Relaxed structures: amorphous Al69Ge14Si9B8 oxide

A learned potential made each cell by melting and quenching, and DFT then relaxed it at 0 K.

A cell of the glass, with its volume free (Al27B3Ge5O63Si4), relaxed in r2SCAN+rVV10:
102
Lattice="10.4031 0 0 0 10.4031 0 0 0 10.4031" pbc="T T T"
O 9.341 2.071 0.167
O 8.092 4.46 0.167
O 0.533 9.313 0.341
Al 5.368 1.631 0.415
O 2.076 7.148 0.422
O 4.168 6.013 0.524
B 2.891 6.222 0.864
O 5.755 3.329 0.988
O 8.869 6.724 0.964
O 10.257 4.407 1.341
Ge 8.373 8.361 1.387
Al 1.605 8.489 1.385
O 3.045 9.554 1.416
Al 1.469 3.968 1.603
Al 8.748 2.036 1.903
O 2.471 5.384 1.928
Al 8.777 5.194 2.032
O 7.358 0.97 2.194
O 4.854 0.941 2.251
O 6.836 8.476 2.273
O 8.109 3.567 2.52
Al 6.341 3.905 2.592
O 6.927 5.663 2.716
O 9.331 9.035 2.716
O 4.405 7.212 2.821
Al 3.438 0.042 2.876
O 10.025 1.611 2.978
O 1.846 3.094 3.027
Ge 6.118 7.172 3.114
O 1.217 8.343 3.07
Al 3.651 5.669 3.19
Si 6.202 1.031 3.325
O 4.73 4.379 3.446
B 0.032 8.882 3.445
O 9.597 5.909 3.565
O 1.949 0.612 3.658
Si 0.968 1.939 3.729
O 6.186 2.584 3.894
O 3.614 9.468 4.352
O 5.895 0.113 4.595
O 3.127 6.275 4.696
O 0.094 9.497 4.736
Al 4.861 3.344 4.873
O 5.828 7.518 4.894
Al 3.966 7.857 5.08
Ge 9.303 5.568 5.197
Al 1.881 9.665 5.171
O 3.985 1.929 5.342
O 0.759 2.279 5.353
B 9.208 9.842 5.378
O 8.45 8.743 5.487
O 8.83 3.94 5.636
O 8.996 0.685 5.75
Al 4.451 0.191 5.781
O 2.711 4.056 5.998
Al 2.081 5.762 5.978
O 7.779 6.116 5.989
O 2.22 8.079 5.981
Al 7.154 7.813 6.098
Al 2.417 2.229 6.263
Al 9.377 2.326 6.259
O 5.387 4.268 6.307
O 0.298 5.974 6.314
O 2.478 0.401 6.379
O 7.345 2.52 6.675
Al 7.217 4.35 6.66
O 4.425 8.758 6.678
O 5.352 0.48 7.353
Al 3.897 4.435 7.444
O 3.032 6.053 7.448
Al 2.975 7.893 7.695
O 6.892 8.585 7.684
Ge 6.699 1.47 7.864
O 9.841 2.549 7.943
O 2.952 2.78 8.042
Al 0.021 6.553 8.076
Al 5.351 9.234 8.238
O 7.411 4.777 8.317
O 9.985 9.896 8.257
O 1.247 7.761 8.355
O 7.959 0.52 8.547
O 8.926 7.359 8.498
Al 8.359 9.074 8.666
O 4.898 4.838 8.912
O 4.513 7.668 8.869
O 2.846 9.484 8.861
Al 9.662 1.185 9.008
O 10.051 5.224 9.099
Ge 1.049 9.435 9.091
O 1.197 1.048 9.271
O 6.11 2.348 9.273
Si 2.33 2.208 9.462
Al 8.271 6 9.553
Si 5.055 6.34 9.615
Al 6.504 4.053 9.762
O 5.346 10.167 9.907
Al 9.766 3.801 10.096
O 6.567 6.461 10.054
O 3.548 1.505 10.349
O 1.681 3.395 10.342
Al 3.664 10.093 10.282
O 8.161 9.279 10.389

A cell of the glass, with its volume free (Al27B3Ge6O63Si3), relaxed in r2SCAN+rVV10:
102
Lattice="10.3223 0 0 0 10.3223 0 0 0 10.3223" pbc="T T T"
Al 7.165 0.017 0.026
Al 6.622 2.688 0.13
Al 7.039 5.429 0.072
O 5.324 10.298 0.1
Ge 10.249 0.022 0.331
O 9.588 6.831 0.45
Al 3.883 6.536 0.638
Si 1.397 4.346 0.839
B 2.12 1.668 0.856
O 2.576 5.411 0.931
O 7.453 1.436 1.117
O 2.817 7.975 1.195
Al 5.178 8.727 1.17
O 6.99 8.931 1.194
O 1.947 2.919 1.36
O 5.645 3.373 1.423
O 1.371 0.637 1.49
O 7.544 5.733 1.712
O 5.122 6.951 1.907
O 0.203 4.677 2.029
Ge 9.351 6.147 2.046
O 9.61 9.983 2.069
Al 8.085 9.158 2.537
Ge 1.853 7.691 2.591
Al 7.992 1.712 2.741
O 0.172 7.373 2.862
O 4.829 9.279 2.894
O 9.658 2.203 3.042
Al 6.398 6.447 2.993
Al 5.361 3.464 3.141
Al 0.529 0.81 3.172
O 7.846 7.604 3.309
O 7.389 0.196 3.428
O 7.088 2.851 3.708
Al 9.967 3.898 3.676
O 2.888 6.597 3.665
O 2.367 9.008 3.688
Al 5.669 0.177 3.821
O 4.852 1.723 3.788
O 9.018 5.471 3.77
O 3.589 3.76 3.853
O 1.811 1.706 3.98
O 5.889 5.04 3.962
Al 4.022 8.104 4.098
Al 2.547 5.043 4.439
Ge 3.333 2.061 4.715
O 5.524 7.319 4.687
O 0.951 4.376 4.773
Al 8.746 6.985 4.775
O 0.288 10.084 4.774
O 9.117 3.404 5.312
Al 2 9.645 5.322
Al 7.394 3.181 5.382
O 8.302 8.822 5.438
O 5.665 9.821 5.401
O 3.27 0.478 5.686
Al 5.914 5.706 5.716
O 10.248 7.263 5.756
O 3.405 8.322 5.887
Al 6.627 8.355 5.881
O 7.449 6.587 5.951
O 2.848 5.37 6.163
Ge 9.76 9.364 6.238
O 3.939 2.873 6.303
O 6.241 4.067 6.363
O 7.094 1.822 6.521
Ge 10.317 3.905 6.498
Al 4.502 9.888 6.789
Al 3.308 6.864 6.945
O 1.143 9.369 6.948
B 9.962 6.752 7.026
O 1.332 3.061 7.14
Al 5.496 2.563 7.243
Al 2.826 3.901 7.202
O 9.162 0.307 7.291
O 9.965 5.426 7.316
O 4.994 6.353 7.258
O 5.945 8.729 7.513
Si 8.215 1.51 7.693
O 4.908 0.997 7.819
O 9.103 2.912 7.836
O 9.566 7.733 7.902
O 2.177 7.282 8.2
O 3.282 9.609 8.291
Si 1.838 8.848 8.395
Al 5.732 7.349 8.576
O 3.488 4.376 8.711
O 7.326 1.325 9.041
O 5.542 3.22 8.985
Al 4.093 0.51 9.305
B 4.701 4.302 9.259
O 7.292 6.827 9.292
Al 8.842 7.739 9.515
Al 9.519 3.22 9.563
O 0.976 9.284 9.668
O 0.545 4.255 9.815
O 4.707 7.793 9.923
O 8.74 9.494 9.884
O 5.225 5.331 10.022
O 2.911 1.412 10.135
O 9.95 1.629 10.097
O 7.927 3.909 10.093

A cell of the glass, with its volume free (Al27B3Ge5O63Si4), relaxed in r2SCAN+rVV10:
102
Lattice="10.4999 0 0 0 10.4999 0 0 0 10.4999" pbc="T T T"
O 1.263 0.863 0.051
O 6.397 3.65 0.23
O 0.385 6.508 0.249
O 9.074 1.968 0.605
O 7.197 6.417 0.849
Al 0.307 1.926 0.936
O 0.933 3.624 1.032
Al 4.538 0.076 1.149
Al 6.905 8.27 1.236
O 8.548 8.988 1.316
O 3.322 9.363 1.399
O 4.594 1.814 1.49
O 6.122 10.018 1.617
O 8.26 3.904 1.864
Al 6.776 4.889 1.929
O 0.569 9.401 1.909
B 1.68 3.965 2.185
Si 9.704 8.655 2.381
Si 2.115 9.474 2.45
O 5.234 4.1 2.63
O 1.611 5.235 2.565
O 10.478 1.812 2.665
Al 8.825 2.452 2.729
O 10.011 7.129 2.745
O 2.395 2.937 2.773
Al 4.171 2.669 2.997
O 6.772 8.241 3.009
Al 7.117 10.021 3.114
O 2.349 0.349 3.229
O 7.703 1.21 3.202
O 2.167 8.078 3.388
Al 1.012 6.632 3.465
O 6.868 5.582 3.601
O 9.107 9.283 3.843
Al 1.21 1.503 3.898
Al 5.238 5.046 4.173
O 4.759 6.744 4.279
Al 6.551 7.167 4.3
O 4.507 1.66 4.512
O 8.843 2.833 4.604
O 3.875 3.959 4.655
Al 3.313 7.654 4.708
O 0.921 3.345 4.792
O 2.164 6.064 4.808
O 6.59 10.311 4.802
Al 7.591 1.386 5.033
O 0.551 0.599 5.203
Al 2.304 4.341 5.234
O 0.128 7.108 5.228
O 4.055 9.194 5.192
Al 4.977 0.158 5.344
Ge 9.207 8.202 5.299
O 7.718 7.415 5.556
Si 9.998 3.334 5.651
Al 4.831 2.982 5.916
O 5.685 4.701 6.032
O 6.37 2.128 6.148
O 8.404 0.91 6.533
O 9.609 4.623 6.548
Ge 1.333 6.546 6.532
O 2.598 7.784 6.501
Al 10.159 0.6 6.652
O 9.567 9.156 6.722
O 5.356 7.456 6.785
O 10.353 2.382 6.945
O 2.059 4.891 6.901
O 3.493 2.722 7.045
Al 4.068 8.684 6.99
O 4.794 10.43 7.231
Ge 5.731 5.872 7.36
Al 7.195 1.619 7.753
O 0.42 6.636 8.011
Al 9.739 3.697 8.105
O 2.319 0.474 8.15
Al 3.858 1.395 8.313
Al 8.782 9.466 8.3
Al 2.613 3.84 8.356
O 4.335 5.257 8.366
O 7.074 5.896 8.411
O 10.189 0.129 8.495
O 7.276 10.318 8.541
O 5.705 2.047 8.627
O 8.288 2.754 8.672
O 4.223 8.553 8.788
O 0.805 3.732 8.922
Al 5.614 9.89 8.911
Si 1.208 0.027 9.2
O 8.953 7.919 9.273
O 3.467 2.766 9.537
B 3.756 5.758 9.52
Ge 0.26 7.598 9.451
O 1.335 8.922 9.52
O 9.111 4.792 9.809
O 2.553 5.213 9.756
Al 8.04 6.297 9.764
B 4.829 7.834 9.775
O 4.596 0.409 9.911
O 6.025 8.439 10.123
Al 5.054 2.453 10.295
Al 0.828 4.887 10.273
O 4.371 6.685 10.316
Ge 8.141 3.324 10.457

A cell of the glass, with its volume free (Al27B3Ge6O63Si3), relaxed in r2SCAN+rVV10:
102
Lattice="10.4016 0 0 0 10.4016 0 0 0 10.4016" pbc="T T T"
O 7.1 1.883 0.033
O 1.368 2.37 0.03
Al 6.37 9.262 0.024
Al 3.158 2.504 0.059
O 2.755 5.695 0.448
Si 1.089 0.872 0.752
O 3.467 8.439 0.771
Al 5.6 1.759 0.878
O 8.711 5.25 0.943
Al 9.417 8.752 0.903
O 7.858 9.599 1.001
O 2.728 0.686 1.102
O 4.384 3.119 1.203
Al 0.092 5.607 1.219
O 5.398 10.228 1.274
O 0.05 10.081 1.37
Ge 3.439 6.901 1.493
O 10.388 7.378 1.652
O 6.749 4.305 1.835
B 7.578 5.411 1.805
Al 3.522 9.71 2.004
O 4.958 6.248 2.067
O 0.631 1.719 2.249
Al 7.051 0.042 2.404
Al 4.849 4.402 2.379
O 6.382 1.712 2.498
O 0.721 4.611 2.491
O 7.46 6.522 2.534
O 2.318 6.793 2.842
O 1.893 9.484 3.04
Al 0.094 0.201 3.141
Al 6 7.383 3.146
Ge 0.95 7.952 3.176
Al 0.146 3.095 3.257
Al 7.045 3.157 3.319
O 4.427 8.595 3.322
O 8.546 0.434 3.35
O 6.887 8.956 3.447
O 3.419 4.566 3.47
O 8.816 3.066 3.568
O 10 8.964 3.831
O 5.677 4.118 3.976
Al 1.85 5.257 3.956
O 0.571 6.626 4.36
Al 8.332 9.293 4.469
O 0.092 1.219 4.596
O 4.256 0.375 4.763
Al 8.65 1.605 4.846
O 0.841 3.845 4.845
O 5.541 6.706 4.814
Al 4.509 5.117 4.941
O 6.983 2.315 4.978
Ge 4.364 9.043 5.078
O 8.247 7.701 5.33
B 3.501 1.135 5.626
O 2.888 5.674 5.569
Al 9.696 6.767 5.577
O 8.13 0.109 5.78
O 9.088 5.154 5.781
O 2.293 0.723 6.044
Al 6.638 7.45 6.008
O 3.086 8.369 6.023
O 4.076 2.302 6.081
Ge 5.782 2.696 6.149
Si 10.149 4.009 6.097
O 5.853 9.057 6.157
Al 0.583 1.307 6.262
O 9.491 2.526 6.313
O 5.455 4.408 6.527
Al 2.274 6.956 6.586
O 0.48 7.117 6.874
O 0.4 10.043 7.155
Al 7.119 10.284 7.281
O 6.54 1.782 7.502
O 0.507 4.439 7.494
O 6.713 6.636 7.516
O 8.157 8.863 7.744
O 1.228 1.989 7.795
Al 1.898 0.352 8.047
Al 6.011 5.143 8.053
Al 0.379 6.059 8.335
O 2.256 6.341 8.336
O 3.538 10.306 8.314
O 8.474 0.691 8.451
Ge 9.695 9.786 8.516
O 9.004 6.124 8.607
Al 7.849 7.44 8.719
O 7.215 4.122 8.848
Ge 7.765 2.296 8.923
Al 0.848 3.278 8.942
O 5.854 10.088 8.889
B 4.609 0.368 8.955
O 4.707 5.551 9.065
O 2.742 3.789 9.153
O 9.385 3.065 9.275
Si 3.165 5.351 9.304
O 0.867 0.096 9.56
Al 8.795 4.704 9.626
O 9.639 8.38 9.611
O 4.511 1.522 9.732
O 0.366 5.078 9.928
O 6.786 7.638 10.057

A cell of the glass, with its volume free (Al26B4Ge5O61Si3), relaxed in r2SCAN+rVV10:
99
Lattice="10.5564 0 0 0 10.5564 0 0 0 10.5564" pbc="T T T"
Al 0.425 1.087 0.072
O 1.672 7.166 0.356
Si 8.081 2.025 0.507
O 4.241 6.283 0.48
O 6.992 6.822 0.481
Ge 3.248 7.786 0.638
Si 1.492 3.907 0.651
O 4.523 2.421 0.833
O 8.325 3.545 0.947
Al 4.429 4.383 0.872
O 0.948 2.46 1.012
O 0.253 4.915 1.245
Al 9.331 9.232 1.203
O 0.166 10.332 1.297
Al 0.711 6.632 1.628
O 7.473 1.128 1.701
O 2.772 4.302 1.699
O 9.931 7.693 1.801
Al 6.708 5.945 2.046
Al 9.265 4.345 2.138
O 3.944 8.384 2.084
O 5.642 4.521 2.202
Al 4.257 1.449 2.261
O 2.791 0.541 2.516
O 8.369 5.834 2.612
O 8.226 9.207 2.654
Al 1.076 0.055 2.818
O 5.301 0.08 2.896
Al 7.11 10.523 2.922
O 1.526 6.338 3.153
O 5.848 6.917 3.19
Al 8.833 7.53 3.244
Al 3.396 9.485 3.249
Al 2.288 4.773 3.409
O 1.643 9.051 3.4
O 9.458 3.4 3.537
O 4.818 2.332 3.761
Al 5.373 4.049 3.916
O 0.159 0.911 3.977
O 1.616 3.385 4.108
O 3.837 4.956 4.296
Ge 0.125 2.578 4.432
B 6.259 7.056 4.442
Al 1.317 7.654 4.527
O 7.56 7.53 4.623
O 10.031 7.499 4.551
O 6.954 0.214 4.754
Ge 5.149 0.804 4.82
O 6.66 4.488 4.926
O 3.887 10.061 4.916
O 3.191 7.651 5.007
O 5.446 6.807 5.567
O 1.544 6.019 5.655
Ge 3.63 6.083 5.684
O 9.366 5.246 5.9
Al 8.839 7.365 5.953
O 1.372 8.824 6.004
O 10.227 2.586 6.138
Al 7.619 4.945 6.294
Al 3.104 9.087 6.299
O 5.052 1.424 6.4
O 9.063 9.177 6.388
Ge 7.652 10.268 6.435
Si 0.237 5.697 6.558
O 7.581 6.637 6.963
O 3.677 4.98 7.115
O 6.475 9.23 7.094
O 7.999 1.136 7.235
O 2.341 2.362 7.172
Al 5.978 7.524 7.151
Al 0.105 8.862 7.151
B 10.317 3.28 7.284
O 10.291 7.102 7.251
O 0.734 4.404 7.444
O 4.275 8.329 7.42
Al 3.74 1.426 7.596
O 6.919 3.877 7.56
O 2.765 10.38 7.62
Al 2.46 3.83 8.015
Al 7.877 2.509 8.226
Al 5.31 4.441 8.18
O 5.537 6.197 8.237
O 9.468 3.212 8.306
O 4.373 2.957 8.531
O 0.584 9.717 8.532
B 1.707 10.493 8.579
Al 4.644 9.36 8.863
O 4.826 0.548 8.971
O 1.771 0.887 9.537
O 5.975 8.294 9.647
Al 5.206 2.025 9.808
O 6.986 2.134 9.774
O 2.136 4.153 9.757
Al 5.606 6.376 9.938
O 5.532 4.532 10.025
O 3.41 8.982 9.988
O 9.292 1.305 10.293
B 7.122 8.135 10.419
O 8.161 8.946 10.493

A cell of the glass, with its volume free (Al27B3Ge5O63Si4), relaxed in r2SCAN+rVV10:
102
Lattice="10.6174 0 0 0 10.6174 0 0 0 10.6174" pbc="T T T"
O 10.342 3.158 0.013
O 6.914 1.999 0.058
O 6.205 9.093 0.192
O 2.025 1.569 0.322
O 8.224 7.076 0.258
Al 8.183 8.906 0.313
O 8.232 0.067 0.413
O 0.807 6.914 0.438
Al 7.354 3.64 0.686
Si 0.731 8.483 0.707
O 5.696 4.265 1.149
Ge 0.992 2.727 1.152
O 4.185 8.151 1.325
O 9.866 8.964 1.255
O 1.74 4.417 1.362
Al 7.508 1.084 1.641
O 8.219 4.903 1.695
O 1.613 9.077 1.85
Al 5.878 8.364 1.869
O 8.234 2.596 2.013
Al 8 6.611 1.956
B 2.923 4.38 2.149
O 7.689 8.588 2.099
O 3.618 5.49 2.342
O 3.318 3.077 2.428
O 6.242 6.72 2.435
O 5.815 1.197 2.599
Al 5.332 5.262 2.554
Al 3.119 8.903 2.56
O 3.77 10.578 2.603
O 0.855 2.186 2.835
B 5.05 0.024 2.874
Ge 9.207 9.123 2.915
O 8.28 0.176 3.2
Al 4.794 2.58 3.203
Al 8.623 3.853 3.165
O 9.23 7.12 3.229
O 5.705 9.472 3.343
O 5.584 4.033 3.827
O 10.094 4.631 3.777
O 3.135 8.099 4.053
Ge 2.066 2.495 4.172
O 10.276 9.331 4.24
O 7.768 5.294 4.285
O 2.252 4.246 4.431
Si 9.32 5.914 4.372
O 3.874 1.907 4.572
O 7.912 2.828 4.561
Al 7.824 1.118 4.658
Al 6.766 4.042 5.239
Al 6.115 9.311 5.17
O 6.25 0.483 5.27
O 1.382 1.622 5.503
Si 3.533 7.62 5.524
B 2.737 4.783 5.619
O 3.392 5.988 5.635
Al 9.494 9.713 5.689
O 5.104 8.079 5.765
O 9.062 0.803 5.925
O 9.632 6.414 5.859
Al 4.881 1.429 6.01
O 7.762 9.04 5.959
O 5.766 2.91 6.371
O 2.586 4.022 6.737
O 2.638 8.315 6.677
O 7.41 4.698 6.795
O 4.108 0.277 7.024
Al 1.55 1.827 7.216
Al 8.698 5.828 7.18
O 9.904 9.051 7.22
Al 9.205 1.832 7.36
O 0.033 2.793 7.66
Al 3.045 9.665 7.656
O 1.423 0.044 7.814
Ge 8.031 8.844 7.839
Al 6.49 3.652 7.941
O 7.67 7.11 7.984
O 7.706 2.268 8.143
Al 3.121 4.056 8.415
O 4.891 4.393 8.376
O 2.738 2.245 8.461
O 6.883 10.196 8.498
O 9.513 0.713 8.728
O 9.373 5.242 8.671
Ge 10.588 9.898 8.687
Al 10.54 3.99 9.042
O 4.07 8.905 9.045
O 1.536 4.683 9.163
O 9.025 8.927 9.347
Al 7.847 1.01 9.517
Al 5.357 10.037 9.529
O 7.08 4.42 9.635
Al 7.515 6.169 9.584
O 1.014 9.245 9.901
O 4.45 0.822 9.986
Si 3.31 1.931 10.005
O 5.798 6.538 9.98
Al 5.016 4.859 10.146
O 3.466 6.063 10.176
Al 4.384 7.571 10.237
O 3.724 3.478 10.27
Al 1.845 5.642 10.615
